Relaxed surfaces of ReHgCl6 (P3112)

Miller indices refer to the conventional cell with roughly a = 6.5 Å, c = 17.1 Å. A slab's termination, or an adsorbate's site, needn't be the most stable one. Unless it was free, the lattice is the bulk crystal's, which may come from another functional.

A (0001) slab (36 Cl, 6 Hg and 6 Re atoms), relaxed in r2SCAN+rVV10 with the first 16 atoms held:
48
Lattice="6.5127 0 0 0 11.241 0 0 0 28.7258" pbc="T T F"
Cl 2.037 1.026 12.965
Cl 5.291 3.329 12.988
Cl 2.408 4.998 13.012
Cl 5.294 6.647 12.965
Cl 2.034 8.949 12.988
Cl 5.664 10.619 13.012
Hg 1.095 3.131 14.358
Re 4.345 5.001 14.359
Hg 4.352 8.752 14.358
Re 1.089 10.621 14.359
Cl 0.13 1.058 15.702
Cl 6.264 5.015 15.738
Cl 3.387 6.679 15.702
Cl 3.008 10.636 15.738
Cl 3.394 3.35 15.751
Cl 0.137 8.97 15.751
Cl 6.326 1.029 7.257
Cl 3.127 3.322 7.272
Cl 0.233 4.946 7.285
Cl 3.069 6.65 7.257
Cl 6.383 8.942 7.272
Cl 3.489 10.567 7.285
Re 2.163 4.973 8.64
Re 5.42 10.593 8.64
Hg 5.422 3.097 8.706
Hg 2.166 8.717 8.706
Cl 4.464 1.003 10.039
Cl 1.242 3.304 10.039
Cl 4.105 5.016 9.981
Cl 1.208 6.623 10.039
Cl 4.499 8.925 10.039
Cl 0.849 10.637 9.981
Cl 4.631 1.277 18.675
Cl 1.008 2.9 18.68
Cl 4.218 5.187 18.745
Cl 1.375 6.897 18.675
Cl 4.264 8.521 18.68
Cl 0.961 10.807 18.745
Hg 0.039 5.031 20.01
Hg 3.295 10.651 20.01
Re 0.029 1.27 20.081
Re 3.285 6.89 20.081
Cl 5.604 2.956 21.427
Cl 2.347 8.577 21.427
Cl 1.938 1.26 21.456
Cl 2.286 5.262 21.461
Cl 5.194 6.881 21.456
Cl 5.543 10.882 21.461

A (0001) slab (36 Cl, 6 Hg and 6 Re atoms), relaxed in r2SCAN+rVV10:
48
Lattice="6.5127 0 0 0 11.241 0 0 0 28.7215" pbc="T T F"
Cl 2.449 4.961 7.246
Cl 5.705 10.581 7.246
Cl 2.048 1.04 7.264
Cl 5.342 3.342 7.288
Cl 5.304 6.66 7.264
Cl 2.085 8.962 7.288
Re 4.357 5.005 8.635
Re 1.101 10.626 8.635
Hg 1.111 3.147 8.691
Hg 4.367 8.767 8.691
Cl 0.105 1.046 9.973
Cl 3.403 3.348 10.031
Cl 6.261 5.035 10.04
Cl 3.361 6.666 9.973
Cl 0.147 8.969 10.031
Cl 3.005 10.656 10.04
Cl 4.612 1.235 12.962
Cl 0.97 2.889 12.987
Cl 4.23 5.18 13.019
Cl 1.356 6.856 12.962
Cl 4.226 8.509 12.987
Cl 0.974 10.8 13.019
Re 0.003 1.234 14.361
Hg 0.003 4.999 14.361
Re 3.26 6.854 14.361
Hg 3.26 10.619 14.361
Cl 5.549 2.889 15.735
Cl 2.289 5.18 15.703
Cl 2.293 8.509 15.735
Cl 5.545 10.8 15.703
Cl 1.907 1.235 15.76
Cl 5.163 6.856 15.76
Cl 6.415 1.046 18.749
Cl 3.116 3.348 18.69
Cl 0.258 5.035 18.681
Cl 3.158 6.666 18.749
Cl 6.373 8.969 18.69
Cl 3.514 10.656 18.681
Hg 5.409 3.147 20.03
Hg 2.153 8.767 20.03
Re 2.162 5.005 20.087
Re 5.418 10.626 20.087
Cl 1.178 3.342 21.433
Cl 4.434 8.962 21.433
Cl 4.472 1.04 21.458
Cl 4.07 4.961 21.476
Cl 1.215 6.66 21.458
Cl 0.814 10.581 21.476
